Relaxed structures: P3121 BiPO4(10-10) on P-3m1 SrMg2Sb2(10-11)

3 cells of BiPO4(10-10) on 3 of SrMg2Sb2(10-11), with [1-21-3] along [2-1-1-3]; the film is strained by −3.2% and −4.1% in the plane and +2.2% along its normal. The learned potential PET-MAD placed the film on the substrate, for up to three pairs of terminations. DFT then relaxed up to 6 Å on each side of the interface, with the rest of the substrate held and the rest of the film rigid, and the same atoms of each slab alone.

The interface (27 Bi, 42 Mg, 108 O, 27 P, 42 Sb and 21 Sr atoms), relaxed in r2SCAN+rVV10:
267
Lattice="2.3568 8.8251 0 -14.1408 0 0 0 0 57.6" pbc="T T F"
Mg -9.428 2.51 6.736
Mg -4.714 2.51 6.736
Mg 0 2.51 6.736
Sb -11.784 3.942 7.095
Sb -7.07 3.942 7.095
Sb -2.357 3.942 7.095
Sr -9.427 6.354 7.453
Sr -4.714 6.354 7.453
Sr 0 6.354 7.453
Sb -11.784 8.712 7.612
Sb -7.071 8.712 7.612
Sb -2.357 8.712 7.612
Mg -11.784 1.259 8.498
Mg -7.07 1.259 8.498
Mg -2.356 1.259 8.498
Mg -11.781 4.345 9.947
Mg -7.068 4.345 9.947
Mg -2.354 4.345 9.947
Sb -9.427 5.801 10.74
Sb -4.714 5.801 10.74
Sb 0 5.801 10.74
Sr -11.784 8.229 11.005
Sr -7.071 8.229 11.005
Sr -2.357 8.229 11.005
Sb -11.784 1.799 11.294
Sb -7.07 1.799 11.294
Sb -2.357 1.799 11.294
Mg -9.427 3.223 12.086
Mg -4.714 3.223 12.086
Mg 0 3.223 12.086
Mg -9.427 6.258 13.572
Mg -4.714 6.258 13.572
Mg 0 6.258 13.572
Sb -11.784 7.683 14.363
Sb -7.07 7.683 14.363
Sb -2.357 7.683 14.363
Sr -11.784 1.272 14.638
Sr -7.07 1.272 14.638
Sr -2.357 1.272 14.638
Sb -9.427 3.687 14.913
Sb -4.714 3.687 14.913
Sb 0 3.687 14.913
Mg -11.784 5.111 15.705
Mg -7.07 5.111 15.705
Mg -2.357 5.111 15.705
Mg -11.784 8.147 17.191
Mg -7.07 8.147 17.191
Mg -2.357 8.147 17.191
Sb -11.784 0.746 17.983
Sb -7.07 0.746 17.983
Sb -2.357 0.746 17.983
Sr -9.427 3.161 18.257
Sr -4.714 3.161 18.257
Sr 0 3.161 18.257
Sb -11.784 5.575 18.532
Sb -7.07 5.575 18.532
Sb -2.357 5.575 18.532
Mg -9.427 7 19.324
Mg -4.714 7 19.324
Mg 0 7 19.324
Mg -11.784 1.21 20.81
Mg -7.07 1.21 20.81
Mg -2.357 1.21 20.81
Sb -9.427 2.634 21.602
Sb -4.714 2.634 21.602
Sb 0 2.634 21.602
Sr -11.784 5.049 21.877
Sr -7.07 5.049 21.877
Sr -2.357 5.049 21.877
Sb -9.427 7.463 22.151
Sb -4.714 7.463 22.151
Sb 0 7.463 22.151
Mg -9.427 0.063 22.943
Mg -4.714 0.063 22.943
Mg 0 0.063 22.943
Mg -9.427 3.098 24.429
Mg -4.714 3.098 24.429
Mg 0 3.098 24.429
Sb -11.784 4.522 25.221
Sb -7.07 4.522 25.221
Sb -2.357 4.522 25.221
Sr -0.001 6.953 25.444
Sr -9.384 6.978 25.454
Sr -4.745 6.978 25.494
Sb 0.039 0.523 25.747
Sb -4.712 0.484 25.797
Sb -9.431 0.602 25.894
Mg -7.018 1.935 26.532
Mg -2.356 1.888 26.489
Mg -11.79 2.015 26.705
Mg -2.459 4.951 27.992
Mg -11.618 5.069 27.969
Mg -7.136 5.015 28.08
Sb -9.385 6.53 28.64
Sb -4.852 6.503 28.711
Sb -0.009 6.205 28.961
Sr -14.052 0.106 29.069
Sb -2.458 2.173 29.246
Sb -12 2.788 29.605
Sb -6.959 2.436 29.742
Mg -4.542 3.899 29.753
Sr -9.825 0.087 29.882
Sr -2.635 8.514 29.867
Mg -0.463 3.588 30.562
Mg -9.921 4.689 30.683
O 2.11 7.946 31.264
O -9.595 8.443 31.532
O -4.123 4.554 31.555
O -2.489 6.53 31.573
Bi -0.019 6.995 31.66
O -9.835 1.415 31.982
O -8.829 3.782 32.039
O -1.624 4.202 32.022
O -10.534 6.027 31.958
P -10.757 7.525 32.03
P -2.839 5.168 32.182
Bi -6.259 3.64 32.457
P -9.167 2.535 32.84
Bi -11.65 1.078 33.329
O -7.789 2.015 33.371
O -10.91 7.861 33.539
O -4.619 2.481 33.625
O -3.071 5.199 33.704
O 1.35 5.319 33.702
O -5.258 0.023 33.828
O 0.55 2.868 33.795
O -10.189 2.807 33.945
O -8.21 5.971 33.861
O -7.655 8.488 34.002
Bi -2.191 3.325 34.481
P -4.82 1.265 34.59
P 0.809 4.163 34.563
Bi -10.7 5.843 34.657
Bi -7.51 0.07 34.761
P -7.915 7.137 34.766
O -0.559 4.587 35.217
O -3.582 1.174 35.477
O -6.051 1.567 35.526
O -6.652 6.964 35.634
O -12.301 3.996 35.698
O -9.153 7.355 35.665
O -8.558 1.475 36.123
O -11.73 7.33 36.093
O -3.037 4.418 36.161
O -10.85 2.064 36.956
O -1.63 2.155 37.004
O -5.345 5.014 36.973
O -10.265 5.065 37.007
O -4.753 8.039 36.981
O 0.137 7.955 36.993
P -9.52 1.412 37.316
P -4.019 4.35 37.326
P 1.484 7.293 37.303
Bi -6.739 2.782 37.568
Bi -1.24 5.724 37.568
Bi -9.881 8.665 37.568
O -13.392 1.892 37.748
O -4.399 2.928 37.728
O -7.892 4.834 37.748
O 1.1 5.87 37.728
O -2.393 7.775 37.748
O -7.541 8.812 37.728
Bi -3.331 0.826 37.91
Bi -11.973 3.768 37.91
Bi -6.473 6.709 37.91
P -0.646 2.379 38.156
P -9.287 5.321 38.156
P -3.788 8.262 38.156
O -5.921 0.914 38.47
O -8.771 2.092 38.47
O -0.421 3.856 38.47
O -3.272 5.034 38.47
O -9.063 6.797 38.47
O -11.914 7.975 38.47
O -1.233 1.652 39.366
O -9.874 4.594 39.366
O -4.375 7.535 39.366
O -12.233 0.195 39.865
O -6.734 3.136 39.865
O -1.235 6.078 39.865
O -11.375 2.568 40.031
O -5.876 5.51 40.031
O -0.377 8.451 40.031
Bi -0.562 0.04 40.813
P -11.861 1.337 40.816
Bi -9.204 2.982 40.813
P -6.362 4.279 40.816
Bi -3.704 5.924 40.813
P -0.863 7.22 40.816
O -13.155 1.637 41.592
O -7.656 4.578 41.592
O -2.157 7.52 41.592
O -10.707 1.011 41.77
O -5.207 3.953 41.77
O 0.292 6.894 41.77
O -1.517 1.489 42.265
O -10.158 4.431 42.265
O -4.659 7.372 42.265
O -8.701 2.142 43.159
O -3.801 2.059 43.156
O -12.442 5 43.156
O -3.202 5.083 43.159
O -6.943 7.942 43.156
O -11.844 8.025 43.159
P -2.453 1.414 43.472
P -11.095 4.356 43.472
P -5.595 7.298 43.472
Bi 0.332 2.782 43.724
Bi -8.31 5.724 43.724
Bi -2.811 8.665 43.724
O -6.321 1.892 43.903
O -11.469 2.928 43.884
O -0.822 4.834 43.903
O -5.97 5.87 43.884
O -9.463 7.775 43.903
O -0.471 8.812 43.884
Bi -10.402 0.826 44.065
Bi -4.902 3.768 44.065
Bi 0.597 6.709 44.065
P -7.716 2.379 44.312
P -2.217 5.321 44.312
P -10.859 8.262 44.312
O -13.009 0.917 44.634
O -1.717 2.095 44.63
O -7.51 3.859 44.634
O -10.358 5.036 44.63
O -2.011 6.801 44.634
O -4.859 7.978 44.63
O -8.288 1.658 45.537
O -2.789 4.599 45.537
O -11.431 7.541 45.537
O -5.169 0.246 45.987
O 0.33 3.188 45.987
O -8.311 6.13 45.987
O -4.358 2.637 46.267
O 1.141 5.579 46.267
O -7.501 8.521 46.267
Bi -2.172 2.872 46.924
Bi -10.814 5.814 46.924
Bi -5.314 8.756 46.924
P -4.602 1.268 46.971
P 0.897 4.21 46.971
P -7.745 7.151 46.971
O -3.267 0.921 47.595
O -11.908 3.863 47.595
O -6.409 6.805 47.595
O -5.758 1.418 48.023
O -0.259 4.359 48.023
O -8.901 7.301 48.023
O -8.392 1.031 48.675
O -2.893 3.972 48.675
O -11.534 6.914 48.675
O -10.863 1.414 49.254
O -5.364 4.355 49.254
O 0.135 7.297 49.254
Bi -6.264 2.506 49.835
Bi -0.765 5.448 49.835
Bi -9.407 8.39 49.835
P -9.414 1.134 49.853
P -3.915 4.075 49.853
P 1.584 7.017 49.853
O -4.193 2.643 50.467
O 1.307 5.585 50.467
O -7.335 8.527 50.467
O -8.854 2.146 50.793
O -3.355 5.087 50.793
O 2.144 8.029 50.793

The strained slab of P3121 BiPO4(10-10) alone (27 Bi, 108 O and 27 P atoms), relaxed in r2SCAN+rVV10:
162
Lattice="2.3568 8.8251 0 -14.1408 0 0 0 0 33.6" pbc="T T F"
O -3.455 5.48 7.02
Bi 0.53 5.767 7.438
O -10.18 8.807 7.379
O -8.335 3.821 7.51
O 1.608 7.722 7.619
O -1.327 4.226 7.942
O -1.314 6.662 7.89
O -9.748 1.699 7.952
P -2.35 5.443 7.999
O -10.53 6.276 8.008
P -11.06 7.708 8.086
Bi -6.393 4.048 8.507
P -9.029 2.904 8.555
Bi -11.587 0.923 9.094
O -7.676 2.409 9.32
O 1.226 5.224 9.414
O -7.578 8.093 9.412
O -9.94 3.608 9.538
O -2.894 5.317 9.47
O -5.28 0.264 9.57
O -13.333 2.699 9.569
O -10.903 8.128 9.584
O -4.658 2.752 9.698
O -7.449 5.54 9.653
Bi -2.239 3.371 10.114
P 0.862 3.992 10.347
Bi -10.638 5.765 10.376
P -7.579 6.9 10.388
Bi -7.435 0.196 10.473
P -4.797 1.398 10.466
O -0.473 4.336 11.037
O -8.86 6.907 11.222
O -3.551 1.166 11.3
O -6.021 1.557 11.448
O -12.176 4.045 11.411
O -6.403 7.073 11.351
O -8.588 1.518 11.854
O -2.975 4.429 11.924
O -11.586 7.322 11.931
O -5.288 5.022 12.75
O 0.216 7.963 12.745
O -10.828 2.058 12.768
O -1.577 2.152 12.796
O -10.204 5.049 12.786
O -4.701 8.077 12.762
P -9.475 1.43 13.095
P -3.952 4.359 13.09
P 1.558 7.302 13.073
Bi -6.68 2.793 13.344
Bi -1.181 5.734 13.344
Bi -9.822 8.676 13.344
O -13.333 1.903 13.523
O -4.34 2.939 13.504
O -7.833 4.845 13.523
O 1.159 5.881 13.504
O -2.334 7.786 13.523
O -7.482 8.823 13.504
Bi -3.272 0.837 13.685
Bi -11.914 3.778 13.685
Bi -6.415 6.72 13.685
P -0.587 2.39 13.932
P -9.229 5.332 13.932
P -3.729 8.273 13.932
O -5.862 0.925 14.246
O -8.713 2.103 14.245
O -0.363 3.866 14.246
O -3.213 5.045 14.245
O -9.004 6.808 14.246
O -11.855 7.986 14.245
O -1.174 1.663 15.142
O -9.815 4.605 15.142
O -4.316 7.546 15.142
O -12.174 0.205 15.64
O -6.675 3.147 15.64
O -1.176 6.089 15.64
O -11.316 2.579 15.806
O -5.817 5.521 15.806
O -0.318 8.462 15.806
Bi -0.503 0.051 16.588
P -11.803 1.348 16.591
Bi -9.145 2.993 16.588
P -6.303 4.289 16.591
Bi -3.645 5.935 16.588
P -0.804 7.231 16.591
O -13.097 1.647 17.367
O -7.597 4.589 17.367
O -2.098 7.531 17.367
O -10.648 1.022 17.546
O -5.148 3.964 17.546
O 0.351 6.905 17.546
O -1.458 1.5 18.04
O -10.1 4.441 18.04
O -4.6 7.383 18.04
O -3.742 2.07 18.931
O -8.642 2.153 18.934
O -12.383 5.011 18.931
O -3.143 5.094 18.934
O -11.785 8.036 18.934
O -6.884 7.953 18.931
P -2.394 1.425 19.247
P -11.036 4.367 19.247
P -5.536 7.309 19.247
Bi 0.39 2.793 19.499
Bi -8.251 5.734 19.499
Bi -2.752 8.676 19.499
O -6.262 1.903 19.678
O -11.41 2.939 19.659
O -0.763 4.845 19.678
O -5.911 5.881 19.659
O -9.405 7.786 19.678
O -0.412 8.823 19.659
Bi -10.343 0.837 19.841
Bi -4.843 3.778 19.841
Bi 0.656 6.72 19.841
P -7.657 2.39 20.087
P -2.158 5.332 20.087
P -10.8 8.273 20.087
O -12.95 0.928 20.409
O -1.658 2.106 20.405
O -7.451 3.87 20.409
O -10.299 5.047 20.405
O -1.952 6.812 20.409
O -4.8 7.989 20.405
O -8.229 1.669 21.312
O -2.73 4.61 21.312
O -11.372 7.552 21.312
O -5.11 0.257 21.763
O 0.389 3.199 21.763
O -8.252 6.141 21.763
O -4.3 2.648 22.043
O 1.2 5.59 22.043
O -7.442 8.531 22.043
P -4.543 1.279 22.746
Bi -2.113 2.883 22.699
P 0.956 4.221 22.746
Bi -10.755 5.825 22.699
P -7.686 7.162 22.746
Bi -5.255 8.767 22.699
O -3.208 0.932 23.37
O -11.849 3.874 23.37
O -6.35 6.816 23.37
O -5.699 1.429 23.799
O -0.2 4.37 23.799
O -8.842 7.312 23.799
O -8.333 1.042 24.45
O -2.834 3.983 24.45
O -11.475 6.925 24.45
O -10.804 1.425 25.029
O -5.305 4.366 25.029
O 0.194 7.308 25.029
P -9.355 1.144 25.628
Bi -6.205 2.517 25.61
P -3.856 4.086 25.628
Bi -0.706 5.459 25.61
P 1.643 7.028 25.628
Bi -9.348 8.401 25.61
O -4.134 2.654 26.242
O 1.365 5.596 26.242
O -7.276 8.538 26.242
O -8.795 2.156 26.568
O -3.296 5.098 26.568
O -11.938 8.04 26.568
